Relaxed point defects in HgGa4As4Se (R3m)

Each is one defect in a periodic cell, named by the atoms that it adds and removes. Nearby atoms may have rearranged, and its site needn't be the most stable one. Unless it was free, the lattice is the bulk crystal's, which may come from another functional.

As in place of one Hg atom (As29Ga28Hg6Se7, charge +1), relaxed in r2SCAN+rVV10:
70
Lattice="-8.0518 -6.9731 0 2.013 -10.4597 0 0 -2.3244 16.7884" pbc="T T T"
Hg -4.135 -13.882 0.084
Hg -2.084 -10.575 0.088
Hg -5.913 -10.409 0.077
Hg -3.915 -6.956 0.077
Hg 0.021 -6.962 0.067
Hg -2.132 -3.466 0.108
As -6.048 -17.456 2.444
As -4.045 -13.96 2.604
As -6.043 -10.454 2.597
As -2.017 -10.474 2.605
As -4.05 -6.971 2.596
As -0.001 -7.001 2.589
As -2.013 -3.478 2.617
Ga -6.036 -15.187 3.349
Ga 0.009 -4.678 3.345
Ga -4.03 -11.641 3.375
Ga 0.04 -11.608 3.371
Ga -6.084 -8.127 3.357
Ga -2.025 -8.148 3.352
Ga -4.019 -4.656 3.367
As -6.047 -15.112 5.795
As -4.038 -11.62 5.817
As -0.005 -11.618 5.814
As -6.045 -8.129 5.804
As -2.018 -8.133 5.799
As -4.037 -4.643 5.812
As -0.004 -4.647 5.796
Ga -4.028 -16.276 6.594
Ga -6.042 -12.8 6.587
Ga -2.013 -12.787 6.595
Ga -4.023 -9.298 6.591
Ga 0.002 -9.303 6.597
Ga -2.009 -5.817 6.586
Ga 0.006 -2.331 6.59
As -4.028 -16.266 9.041
As -6.042 -12.784 9.037
As -2.018 -12.783 9.041
As -4.026 -9.3 9.038
As 0 -9.289 9.044
As -2.019 -5.813 9.035
As -0.004 -2.324 9.04
Ga -6.033 -17.438 9.822
Ga -4.022 -13.952 9.829
Ga -6.032 -10.47 9.816
Ga -2.003 -10.463 9.826
Ga -4.023 -6.985 9.824
Ga 0.005 -6.972 9.832
Ga -2.01 -3.499 9.816
As -6.04 -17.417 12.278
As -4.024 -13.942 12.285
As -6.027 -10.466 12.272
As -2.017 -10.445 12.282
As -4.016 -6.97 12.282
As -0.001 -6.959 12.295
As -2.021 -3.49 12.271
Ga 0.01 -11.632 13
Ga -6.033 -8.147 12.994
Ga 0.011 -4.631 13.029
Ga -6.028 -15.102 13.062
Ga -2.01 -15.118 13.055
Ga -4.006 -11.631 13.06
Ga -2.001 -8.138 13.071
Se -0.052 -11.652 15.437
Se -6.018 -8.131 15.437
Se -2.073 -15.158 15.469
Se -6.078 -15.047 15.477
Se -3.97 -11.571 15.476
Se -1.968 -8.082 15.486
Se -0.012 -4.622 15.487
As -8.043 -9.272 16.379

Hg in place of one Se atom (As28Ga28Hg8Se6, charge -2), loosely relaxed in r2SCAN+rVV10:
70
Lattice="-8.0518 -6.9731 0 2.013 -10.4597 0 0 -2.3244 16.7884" pbc="T T T"
Hg -3.688 -13.368 0.235
Hg -5.883 -11.356 0.428
As -6.044 -17.444 2.439
As -2.029 -10.474 2.508
As -4.039 -7.01 2.502
As -0.058 -7.033 2.482
As -1.984 -3.544 2.537
As -3.977 -13.983 2.71
As -6.049 -10.479 2.787
Ga 0.019 -11.652 3.242
Ga -6.082 -15.135 3.275
Ga -2.014 -8.179 3.348
Ga -6.051 -8.108 3.332
Ga -3.977 -4.714 3.348
Ga -0.005 -4.776 3.392
Ga -3.993 -11.653 3.451
As 0.011 -11.627 5.72
As -6.053 -15.126 5.752
As -2.061 -8.164 5.814
As -6.057 -8.144 5.79
As -4.001 -4.692 5.806
As -0.033 -4.705 5.824
As -3.996 -11.638 5.888
Ga -0.01 -2.377 6.531
Ga -4.032 -16.288 6.57
Ga -6.038 -12.82 6.597
Ga -1.952 -12.823 6.571
Ga -4.047 -9.318 6.643
Ga -0.014 -9.318 6.56
Ga -2.021 -5.861 6.645
As -4.055 -16.291 9.006
As -1.977 -12.805 9.007
As -0.032 -9.327 9.015
As -0.013 -2.392 8.968
As -6.058 -12.812 9.052
As -4.057 -9.32 9.087
As -2.056 -5.832 9.074
Ga -6.06 -17.524 9.731
Ga -3.987 -13.964 9.778
Ga -0.038 -7.009 9.839
Ga -6.063 -10.495 9.876
Ga -2.024 -10.509 9.859
Ga -4.07 -6.994 9.864
Ga -1.997 -3.51 9.88
As -6.095 -17.542 12.133
As -4.054 -13.975 12.19
As -6.096 -10.478 12.332
As -2.062 -10.503 12.309
As -4.099 -6.983 12.297
As -0.08 -6.997 12.27
As -2.035 -3.508 12.333
Ga -6.095 -15.219 12.779
Ga -2.051 -15.129 13.098
Ga -4.079 -11.689 13.093
Ga -0.023 -11.639 13.127
Ga -2.088 -8.175 13.075
Ga -6.097 -8.146 13.126
Ga -0.026 -4.701 13.173
Hg -5.549 -15.366 15.127
Se -2.32 -8.292 15.442
Se -1.637 -14.866 15.453
Se -4.293 -11.905 15.494
Se 0.108 -11.266 15.513
Se -6.102 -7.824 15.519
Se 0.254 -4.813 15.549
Hg -0.031 -2.413 16.602
Hg -1.972 -12.402 16.717
Hg -4.406 -9.536 16.724
Hg 0.102 -8.536 16.675
Hg -1.884 -5.969 16.752

Hg in place of one Se atom (As28Ga28Hg8Se6, charge +1, atomic moments summing to 0.6 μB), relaxed in r2SCAN+rVV10:
70
Lattice="-8.0518 -6.9731 0 2.013 -10.4597 0 0 -2.3244 16.7884" pbc="T T T"
Hg -0.013 -0.156 0.006
Hg -3.759 -13.937 0.137
Hg -6.18 -10.661 0.218
Hg -0.044 -6.817 0.187
As -6.05 -17.428 2.541
As -2.024 -10.425 2.515
As -4.052 -6.957 2.528
As -2.03 -3.474 2.53
As -4.043 -13.92 2.635
As -6.062 -10.45 2.715
As -0.027 -6.958 2.691
Ga -0.011 -11.614 3.304
Ga -4.011 -4.654 3.339
Ga -6.044 -15.131 3.361
Ga -3.996 -11.594 3.38
Ga -6.042 -8.097 3.371
Ga -2.061 -8.148 3.367
Ga -0.043 -4.637 3.413
As -6.037 -15.104 5.806
As -4.01 -11.613 5.821
As -0.002 -11.604 5.755
As -6.05 -8.122 5.815
As -2.034 -8.123 5.811
As -4.028 -4.638 5.787
As -0.032 -4.641 5.835
Ga -4.01 -16.269 6.596
Ga -6.034 -12.779 6.579
Ga -1.979 -12.784 6.576
Ga -4.029 -9.298 6.605
Ga -0.004 -9.301 6.577
Ga -2.031 -5.814 6.609
Ga -0.013 -2.323 6.579
As -4.007 -16.269 9.033
As -6.031 -12.777 9.028
As -1.973 -12.777 9.016
As -0.005 -9.303 9.024
As 0.002 -2.342 9.016
As -4.019 -9.296 9.051
As -2.034 -5.806 9.054
Ga -6.024 -17.464 9.758
Ga -3.983 -13.938 9.768
Ga -6.024 -10.466 9.829
Ga -2 -10.477 9.84
Ga 0.002 -6.98 9.79
Ga -4.017 -6.988 9.861
Ga -1.991 -3.494 9.859
As -6.021 -17.497 12.191
As -3.96 -13.934 12.208
As 0.007 -6.985 12.245
As -6.028 -10.469 12.287
As -2.006 -10.483 12.304
As -3.993 -6.988 12.318
As -1.984 -3.493 12.322
Ga -5.972 -15.157 12.764
Ga -6.009 -8.149 13.05
Ga -1.984 -15.134 13.069
Ga -4.023 -11.65 13.072
Ga 0.025 -11.627 13.079
Ga -1.97 -8.173 13.075
Ga 0.041 -4.685 13.059
Hg -5.987 -15.2 15.294
Se -2.023 -14.921 15.48
Se -4.219 -11.747 15.491
Se 0.131 -11.455 15.497
Se -2.056 -8.226 15.493
Se -6.14 -8.026 15.468
Se 0.018 -4.781 15.48
Hg -1.986 -12.451 16.767
Hg -4.206 -9.381 16.769
Hg -2.117 -5.87 16.767

Hg in place of one Se atom (As28Ga28Hg8Se6, charge -1, atomic moments summing to 0.6 μB), loosely relaxed in r2SCAN+rVV10:
70
Lattice="-8.0518 -6.9731 0 2.013 -10.4597 0 0 -2.3244 16.7884" pbc="T T T"
Hg 0.096 -6.449 0.058
Hg -3.679 -13.503 0.235
Hg -6.02 -11.305 0.33
As -6.057 -17.434 2.468
As -2.041 -10.458 2.504
As -4.055 -6.988 2.496
As -2.001 -3.518 2.524
As -0.065 -7.004 2.598
As -4.014 -13.95 2.709
As -6.062 -10.45 2.725
Ga -6.082 -15.14 3.312
Ga -0.002 -11.639 3.254
Ga -6.057 -8.1 3.338
Ga -3.989 -4.693 3.334
Ga -4.02 -11.61 3.432
Ga -2.057 -8.174 3.353
Ga -0.012 -4.709 3.407
As 0.004 -11.62 5.721
As -6.054 -15.126 5.775
As -2.062 -8.152 5.81
As -6.058 -8.141 5.792
As -4.016 -4.675 5.791
As -0.036 -4.688 5.83
As -4.007 -11.628 5.868
Ga -0.014 -2.365 6.538
Ga -4.027 -16.288 6.575
Ga -6.041 -12.811 6.591
Ga -1.962 -12.809 6.564
Ga -4.048 -9.313 6.635
Ga -0.022 -9.316 6.562
Ga -2.033 -5.847 6.628
As -4.038 -16.296 9.012
As -6.054 -12.811 9.042
As -1.977 -12.802 9.003
As -0.032 -9.329 9.013
As -0.012 -2.398 8.97
As -4.049 -9.321 9.078
As -2.053 -5.835 9.064
Ga -6.054 -17.526 9.705
Ga -3.986 -13.963 9.76
Ga -0.028 -7.01 9.825
Ga -6.053 -10.497 9.863
Ga -2.022 -10.508 9.859
Ga -4.052 -7.003 9.871
Ga -2.001 -3.518 9.871
As -6.071 -17.547 12.107
As -4.024 -13.967 12.179
As -6.073 -10.489 12.321
As -2.045 -10.505 12.319
As -4.06 -7.004 12.314
As -0.035 -7.007 12.264
As -2.018 -3.518 12.332
Ga -6.033 -15.228 12.756
Ga -2.04 -15.141 13.07
Ga -4.06 -11.691 13.103
Ga 0.002 -11.642 13.097
Ga -6.082 -8.158 13.095
Ga -2.029 -8.182 13.093
Ga -0.003 -4.712 13.143
Hg -5.679 -15.464 15.144
Se -1.773 -14.872 15.46
Se -4.294 -11.871 15.514
Se 0.133 -11.332 15.502
Se -2.188 -8.255 15.486
Se -6.116 -7.858 15.498
Se 0.242 -4.81 15.535
Hg -1.982 -12.384 16.731
Hg -4.328 -9.474 16.715
Hg -1.897 -5.882 16.74
Hg -0.002 -2.429 16.667

Hg in place of one As atom (As27Ga28Hg8Se7, charge +1), loosely relaxed in r2SCAN+rVV10:
70
Lattice="-8.0518 -6.9731 0 2.013 -10.4597 0 0 -2.3244 16.7884" pbc="T T T"
Hg -6.931 -7.579 0.715
As -6.037 -10.57 2.441
As -4.029 -14.038 2.511
As -2.142 -10.454 2.497
As -3.86 -6.916 2.457
As -0.046 -6.91 2.49
As -2.003 -3.42 2.521
Hg 1.712 -10.298 2.979
Ga -5.802 -8.234 3.128
Ga -4.087 -11.714 3.343
Ga -1.963 -8.15 3.371
Ga -3.994 -4.647 3.36
Ga -0.021 -4.58 3.352
Ga -6.11 -14.712 3.527
Ga -0.39 -11.711 3.531
As -6.115 -8.084 5.629
As -4.074 -11.608 5.791
As -2.053 -8.096 5.802
As -4.059 -4.613 5.802
As -0.04 -4.623 5.794
As -6.087 -15.034 5.908
As -0.096 -11.603 5.913
Ga -4.077 -9.271 6.544
Ga -4.041 -16.265 6.578
Ga -2.044 -5.782 6.612
Ga -0.024 -2.305 6.568
Ga -2.098 -12.788 6.676
Ga -6.075 -12.705 6.674
Ga -0.065 -9.263 6.656
As -4.052 -16.269 9.036
As -4.064 -9.277 9.013
As -0.019 -2.302 9.024
As -2.056 -12.777 9.102
As -6.068 -12.749 9.101
As -0.035 -9.278 9.089
As -2.039 -5.791 9.055
Ga -6.057 -17.434 9.858
Ga -4.056 -13.959 9.879
Ga -2.043 -10.452 9.88
Ga -6.054 -10.429 9.87
Ga -4.042 -6.973 9.854
Ga -0.025 -6.956 9.875
Ga -2.02 -3.478 9.857
As -6.061 -17.455 12.306
As -4.042 -13.951 12.325
As -6.043 -10.454 12.313
As -2.028 -10.455 12.345
As -4.037 -6.97 12.309
As -0.013 -6.966 12.316
As -2.021 -3.474 12.309
Ga -6.045 -15.137 13.055
Ga -2.011 -15.118 13.085
Ga -4.03 -11.633 13.116
Ga -6.036 -8.147 13.091
Ga -2.016 -8.134 13.091
Ga 0.003 -4.651 13.087
Ga -0.008 -11.635 13.173
Se -6.083 -15.182 15.457
Se -2.038 -15.13 15.497
Se -3.993 -11.58 15.53
Se -6.168 -8.161 15.505
Se -1.834 -8.106 15.497
Se -0.014 -4.486 15.496
Se 0.319 -11.904 15.556
Hg -6.085 -12.869 16.632
Hg -1.885 -12.725 16.716
Hg 0.049 -9.64 16.743
Hg -3.947 -9.093 16.653
Hg -4.048 -16.291 16.751
Hg -1.953 -5.757 16.752

Hg in place of one As atom (As27Ga28Hg8Se7, charge +3), relaxed in r2SCAN+rVV10:
70
Lattice="-8.0518 -6.9731 0 2.013 -10.4597 0 0 -2.3244 16.7884" pbc="T T T"
Hg -1.891 -10.623 0.037
Hg -5.921 -10.413 0.007
Hg -3.952 -7.21 0.024
Hg 0.026 -6.813 0.019
Hg -6.06 -17.397 2.441
As -4.015 -13.938 2.498
As -6.095 -10.483 2.526
As -3.981 -6.91 2.529
As -0.022 -6.945 2.539
As -1.995 -3.513 2.513
As -2.063 -10.454 2.551
Ga -4.085 -11.626 3.387
Ga -2 -8.134 3.397
Ga -4.027 -4.61 3.383
Ga -0.019 -4.628 3.425
Ga -6.034 -14.747 3.485
Ga -0.299 -11.795 3.488
Ga -5.728 -8.289 3.483
As -4.05 -11.61 5.815
As 0.011 -11.6 5.849
As -6.074 -8.108 5.843
As -2.034 -8.116 5.823
As -4.023 -4.624 5.808
As -0.015 -4.648 5.836
As -6.044 -15.103 5.852
Ga -3.998 -16.244 6.622
Ga -6.044 -12.761 6.646
Ga -2.036 -12.783 6.618
Ga -4.019 -9.303 6.622
Ga -0.025 -9.275 6.626
Ga -2.022 -5.807 6.63
Ga -0.004 -2.351 6.635
As -4.032 -16.258 9.052
As -6.044 -12.775 9.073
As -2.01 -12.769 9.051
As -4.041 -9.284 9.058
As -0.001 -9.29 9.055
As -2.021 -5.793 9.058
As -0.001 -2.312 9.063
Ga -4.017 -13.945 9.834
Ga -2.009 -10.454 9.829
Ga -4.023 -6.965 9.834
Ga -0.005 -6.975 9.832
Ga -6.031 -17.435 9.851
Ga -6.038 -10.46 9.859
Ga -2.002 -3.481 9.854
As -6.031 -17.44 12.307
As -4.015 -13.938 12.278
As -6.046 -10.452 12.314
As -2.025 -10.45 12.276
As -4.002 -6.957 12.275
As 0.01 -6.992 12.272
As -2 -3.479 12.308
Ga -6.013 -15.121 13.024
Ga -1.995 -15.106 13.041
Ga -4.024 -11.625 13.036
Ga -0.008 -11.618 13.046
Ga -5.996 -8.126 13.043
Ga -1.996 -8.143 13.047
Ga 0.012 -4.691 13.037
Se -6.059 -15.058 15.442
Se -2.035 -15.156 15.459
Se -3.927 -11.731 15.454
Se -0.089 -11.497 15.497
Se -2.051 -8.199 15.462
Se -5.827 -8.077 15.483
Se -0.025 -4.863 15.474
Hg -8.001 -9.334 15.875
Hg -4.139 -16.211 16.76
Hg -2.141 -5.932 16.778

Hg in place of one As atom (As27Ga28Hg8Se7, charge -1), relaxed in r2SCAN+rVV10:
70
Lattice="-8.0518 -6.9731 0 2.013 -10.4597 0 0 -2.3244 16.7884" pbc="T T T"
Hg -4.109 -14.284 0.041
Hg 0.113 -7.12 0.026
Hg -4.221 -6.911 0.026
Hg -5.931 -10.484 0.067
Hg -2.194 -3.705 0.098
Hg -0.169 -1.077 0.215
As -2.219 -10.356 2.482
As -3.865 -6.85 2.546
Hg -6.014 -17.297 2.568
As -4.071 -13.943 2.582
As -6.087 -10.315 2.593
As 0.076 -6.889 2.577
As -2.057 -3.34 2.608
Ga -0.185 -11.392 3.22
Ga -4.144 -11.585 3.323
Ga -1.929 -8.071 3.318
Ga -5.874 -7.924 3.308
Ga -0.036 -4.537 3.327
Ga -4.029 -4.563 3.385
Ga -6.039 -14.998 3.571
As -0.012 -11.562 5.721
As -4.024 -11.571 5.789
As -6 -8.079 5.786
As -1.992 -8.082 5.787
As -4.032 -4.597 5.836
As 0.004 -4.592 5.797
As -6.029 -15.03 5.964
Ga 0.011 -2.256 6.549
Ga -1.994 -12.729 6.595
Ga -3.994 -9.251 6.6
Ga -0.002 -9.292 6.611
Ga -1.998 -5.769 6.601
Ga -3.995 -16.255 6.658
Ga -6.02 -12.698 6.654
As -2.016 -12.75 9.049
As -0.004 -2.277 9.021
As -4.007 -16.248 9.105
As -6.032 -12.733 9.092
As -4.002 -9.265 9.059
As -0.003 -9.301 9.05
As -2.004 -5.783 9.056
Ga 0.016 -6.989 9.819
Ga -2.006 -3.458 9.85
Ga -6.027 -17.415 9.885
Ga -4.006 -13.924 9.879
Ga -1.998 -10.451 9.891
Ga -6.027 -10.408 9.85
Ga -3.997 -6.961 9.902
As 0.02 -6.961 12.244
As -6.033 -17.412 12.333
As -4.005 -13.922 12.328
As -0.006 -13.893 12.303
As -6.017 -10.394 12.289
As -2.01 -10.424 12.34
As -3.996 -6.942 12.363
Ga 0.023 -4.617 12.971
Ga -6.023 -15.088 13.105
Ga -4.026 -11.605 13.101
Ga -1.966 -8.108 13.136
Ga -1.983 -15.093 13.152
Ga 0.003 -11.593 13.157
Ga -6.008 -8.103 13.161
Se -0.055 -5.297 15.227
Se -5.956 -15.145 15.514
Se 0.24 -11.785 15.533
Se -3.997 -11.609 15.496
Se -6.348 -8.422 15.517
Se -2.019 -8.321 15.539
Se -2.108 -15.194 15.557
Hg -1.893 -12.746 16.725

Hg in place of one As atom (As27Ga28Hg8Se7, charge -3), loosely relaxed in r2SCAN+rVV10:
70
Lattice="-8.0518 -6.9731 0 2.013 -10.4597 0 0 -2.3244 16.7884" pbc="T T T"
Hg -4.046 -14.048 0.038
Hg -6.105 -10.434 0
Hg -1.989 -10.397 0.018
Hg -4.139 -6.839 0.047
Hg -1.918 -3.475 0.008
Hg 0.004 -7.164 0.057
Hg -8.027 -7.152 0.48
As -6.041 -10.526 2.54
As -2.149 -3.522 2.544
As -3.961 -13.862 2.573
As -2.02 -10.417 2.56
As -4.006 -7.081 2.576
As 0.022 -6.853 2.583
Hg -6.036 -17.318 3.151
Ga -0.024 -11.686 3.288
Ga -3.992 -11.577 3.316
Ga -6.03 -8.24 3.324
Ga -1.92 -8.118 3.3
Ga -4.082 -4.772 3.312
Ga -0.071 -4.565 3.288
Ga -5.988 -14.919 3.361
As -6.033 -14.99 5.845
As -4.033 -11.593 5.801
As -0.074 -11.645 5.807
As -5.978 -8.166 5.831
As -2.001 -8.119 5.78
As -4.048 -4.638 5.785
As -0.012 -4.602 5.776
Ga 0.03 -9.305 6.535
Ga -4.039 -16.282 6.563
Ga -2.038 -12.787 6.64
Ga -3.986 -9.294 6.648
Ga -2.006 -5.798 6.554
Ga -0.005 -2.287 6.575
Ga -6.041 -12.722 6.656
As -4.024 -16.264 9.036
As -0.002 -9.303 9.006
As -2.001 -5.796 9.015
As -0.003 -2.314 9.04
As -2.046 -12.798 9.09
As -6.043 -12.734 9.103
As -3.994 -9.291 9.092
Ga -6.034 -17.431 9.84
Ga -4 -6.959 9.842
Ga 0.008 -6.993 9.826
Ga -2.009 -3.489 9.848
Ga -4.041 -13.963 9.891
Ga -1.987 -10.472 9.878
Ga -6.024 -10.426 9.892
As -6.032 -17.447 12.284
As -4.043 -13.963 12.333
As -2.025 -10.469 12.313
As -6.045 -10.446 12.319
As 0.002 -7.026 12.264
As -3.99 -6.948 12.284
As -2.012 -3.487 12.288
Ga 0.002 -4.717 13.04
Ga -6.038 -15.153 13.115
Ga -1.998 -15.107 13.12
Ga -4.035 -11.639 13.112
Ga -0.002 -11.624 13.101
Ga -2.006 -8.157 13.109
Ga -5.985 -8.112 13.094
Se -0.008 -4.61 15.396
Se -6.068 -15.124 15.499
Se -2.031 -15.116 15.505
Se 0.101 -11.727 15.459
Se -4.035 -11.577 15.499
Se -6.172 -8.181 15.451
Se -2 -8.172 15.499

Hg in place of one As atom (As27Ga28Hg8Se7, charge +2, atomic moments summing to 0.5 μB), relaxed in r2SCAN+rVV10:
70
Lattice="-8.0518 -6.9731 0 2.013 -10.4597 0 0 -2.3244 16.7884" pbc="T T T"
Hg -5.928 -10.435 0.048
Hg 0.023 -6.816 0.036
Hg -2.141 -3.608 0.048
Hg -1.943 -10.602 0.051
Hg -3.928 -7.195 0.056
As -4.034 -13.981 2.522
Hg -6.025 -17.455 2.573
As -6.08 -10.464 2.56
As -2.146 -10.445 2.558
As -3.923 -6.909 2.554
As -0.032 -6.929 2.554
As -2.008 -3.436 2.555
Ga -4.115 -11.657 3.386
Ga -0.233 -11.618 3.401
Ga -5.824 -8.165 3.368
Ga -1.996 -8.138 3.392
Ga -4.011 -4.606 3.376
Ga -0.03 -4.596 3.397
Ga -6.072 -14.826 3.461
As -6.048 -15.112 5.846
As -4.044 -11.622 5.816
As -0.003 -11.609 5.81
As -6.039 -8.12 5.794
As -2.016 -8.13 5.823
As -4.024 -4.634 5.808
As -0.011 -4.635 5.82
Ga -4.002 -16.273 6.604
Ga -6.046 -12.765 6.629
Ga -2.021 -12.788 6.607
Ga -4.02 -9.304 6.608
Ga -0.015 -9.307 6.63
Ga -2.011 -5.812 6.61
Ga 0.011 -2.32 6.596
As -4.031 -16.266 9.043
As -2.011 -12.779 9.046
As -2.017 -5.798 9.047
As 0 -2.313 9.039
As -6.044 -12.78 9.063
As -4.032 -9.292 9.05
As 0.004 -9.298 9.061
Ga -4.017 -13.954 9.832
Ga -6.038 -10.46 9.845
Ga -2.006 -10.463 9.832
Ga -4.02 -6.972 9.827
Ga -0.002 -6.978 9.83
Ga -1.998 -3.484 9.846
Ga -6.026 -17.445 9.854
As -6.031 -17.45 12.312
As -4.019 -13.944 12.279
As -6.047 -10.454 12.302
As -2.023 -10.454 12.281
As -4.001 -6.96 12.271
As 0.013 -6.996 12.271
As -2 -3.482 12.306
Ga -6.014 -15.13 13.036
Ga -1.997 -15.109 13.049
Ga -4.027 -11.628 13.039
Ga 0.013 -4.694 13.044
Ga -0.011 -11.624 13.069
Ga -5.991 -8.131 13.053
Ga -1.994 -8.144 13.052
Se -2.022 -15.15 15.465
Se -6.05 -15.071 15.451
Se -3.961 -11.712 15.454
Se -0.096 -11.51 15.514
Se -2.044 -8.18 15.465
Se -5.822 -8.082 15.487
Se -0.027 -4.874 15.475
Hg -7.998 -9.345 15.88
Hg -4.116 -16.211 16.786

Hg in place of one As atom (As27Ga28Hg8Se7, charge -2, atomic moments summing to 0.6 μB), relaxed in r2SCAN+rVV10:
70
Lattice="-8.0518 -6.9731 0 2.013 -10.4597 0 0 -2.3244 16.7884" pbc="T T T"
Hg 0.084 -7.103 0.044
Hg -4.082 -14.246 0.074
Hg -5.923 -10.49 0.081
Hg -4.239 -6.912 0.075
Hg -2.182 -3.692 0.086
Hg -0.129 -0.986 0.196
As -2.115 -10.35 2.533
Hg -6.01 -17.228 2.56
As -3.998 -13.863 2.598
As -6.061 -10.364 2.607
As -3.934 -6.92 2.596
As 0.049 -6.822 2.584
As -2.094 -3.38 2.601
Ga -0.063 -11.459 3.237
Ga -4.063 -11.544 3.326
Ga -1.919 -8.056 3.311
Ga -5.982 -7.999 3.32
Ga -0.054 -4.512 3.317
Ga -6.012 -14.939 3.441
Ga -4.032 -4.619 3.378
As -4.021 -11.568 5.799
As -0.022 -11.579 5.751
As -6.003 -8.099 5.808
As -1.994 -8.081 5.787
As -4.034 -4.602 5.835
As -0.001 -4.581 5.799
As -6.027 -15.022 5.875
Ga -4.013 -16.256 6.621
Ga -6.025 -12.715 6.633
Ga -1.998 -12.735 6.606
Ga -3.995 -9.253 6.61
Ga 0.013 -9.286 6.575
Ga -1.998 -5.769 6.597
Ga 0.004 -2.256 6.576
As -0.003 -9.311 9.024
As -0.008 -2.292 9.043
As -4.019 -16.251 9.078
As -2.029 -12.765 9.06
As -6.041 -12.738 9.081
As -4.002 -9.27 9.068
As -2.006 -5.79 9.055
Ga 0.013 -7.005 9.813
Ga -6.031 -17.42 9.876
Ga -4.023 -13.934 9.882
Ga -1.997 -10.459 9.884
Ga -6.027 -10.418 9.865
Ga -4.006 -6.959 9.892
Ga -2.014 -3.469 9.859
As 0.014 -6.974 12.237
As -6.038 -17.42 12.32
As -4.021 -13.936 12.33
As -0.016 -13.902 12.307
As -6.027 -10.408 12.303
As -2.021 -10.436 12.329
As -3.998 -6.945 12.349
Ga 0.008 -4.636 12.985
Ga -6.034 -15.105 13.116
Ga -4.033 -11.62 13.11
Ga -0.006 -11.594 13.15
Ga -1.975 -8.121 13.129
Ga -1.992 -15.1 13.154
Ga -6.007 -8.104 13.156
Se -0.045 -5.282 15.245
Se -5.964 -15.155 15.514
Se 0.225 -11.753 15.513
Se -3.991 -11.606 15.503
Se -6.324 -8.371 15.511
Se -2.053 -8.326 15.524
Se -2.096 -15.159 15.552
Hg -1.88 -12.718 16.777

Hg in place of one Ga atom (As28Ga27Hg8Se7, charge -1), loosely relaxed in r2SCAN+rVV10:
70
Lattice="-8.0518 -6.9731 0 2.013 -10.4597 0 0 -2.3244 16.7884" pbc="T T T"
Hg -4.036 -13.953 0.02
Hg -2.052 -10.503 0.046
Hg 2.012 -10.455 0.025
Hg -6.038 -10.416 0.044
Hg -3.986 -6.995 0.027
Hg 0.011 -6.997 0.002
Hg -2.001 -3.483 -0.001
As -0.009 -6.976 2.538
As -2.008 -3.469 2.534
As -6.046 -17.423 2.561
As -4.036 -13.934 2.556
As -2.031 -10.458 2.573
As -6.046 -10.441 2.572
As -4.038 -6.958 2.554
Ga -6.036 -15.111 3.345
Ga 0.003 -11.621 3.348
Ga -2.022 -8.133 3.325
Ga 0.002 -4.666 3.318
Ga -4.01 -4.635 3.317
Ga -4.032 -11.627 3.357
Ga -6.039 -8.13 3.363
As -6.039 -15.108 5.791
As -4.036 -11.618 5.803
As 0.002 -11.605 5.795
As -6.052 -8.122 5.806
As -2.035 -8.125 5.765
As -0.005 -4.663 5.761
As -4.012 -4.626 5.758
Ga -3.99 -16.252 6.586
Ga -6.039 -12.797 6.596
Ga -2 -12.78 6.589
Ga -4.03 -9.297 6.593
Ga -0.019 -9.279 6.586
Ga -2.01 -5.815 6.587
Ga 0 -2.361 6.586
As -3.915 -16.199 8.998
As -6.018 -12.818 9.043
As -1.991 -12.735 9.034
As -4.076 -9.307 9.038
As -0.102 -9.219 8.998
As -2.026 -5.813 9.035
As -0.013 -2.448 8.998
Hg -6.032 -17.438 9.846
Ga -3.963 -13.942 9.821
Ga -6.061 -10.51 9.819
Ga -2.028 -10.422 9.818
Ga -4.014 -6.988 9.818
Ga -0.003 -6.961 9.819
Ga -2.02 -3.51 9.816
As -4.026 -13.948 12.282
As -6.045 -10.454 12.282
As -2.006 -10.46 12.28
As -4.036 -6.98 12.282
As 0.009 -6.982 12.281
As -2.015 -3.48 12.279
As -6.041 -17.434 12.443
Ga -6.025 -15.119 13.113
Ga -2.003 -15.12 13.054
Ga -4.017 -11.628 13.051
Ga 0.01 -11.633 13.109
Ga -6.036 -8.145 13.113
Ga -2.008 -8.145 13.054
Ga 0.005 -4.664 13.053
Se -6.039 -15.059 15.525
Se -2.02 -15.124 15.467
Se -0.045 -11.659 15.521
Se -4.022 -11.624 15.466
Se -6.008 -8.155 15.523
Se -2 -8.13 15.466
Se 0.003 -4.632 15.465
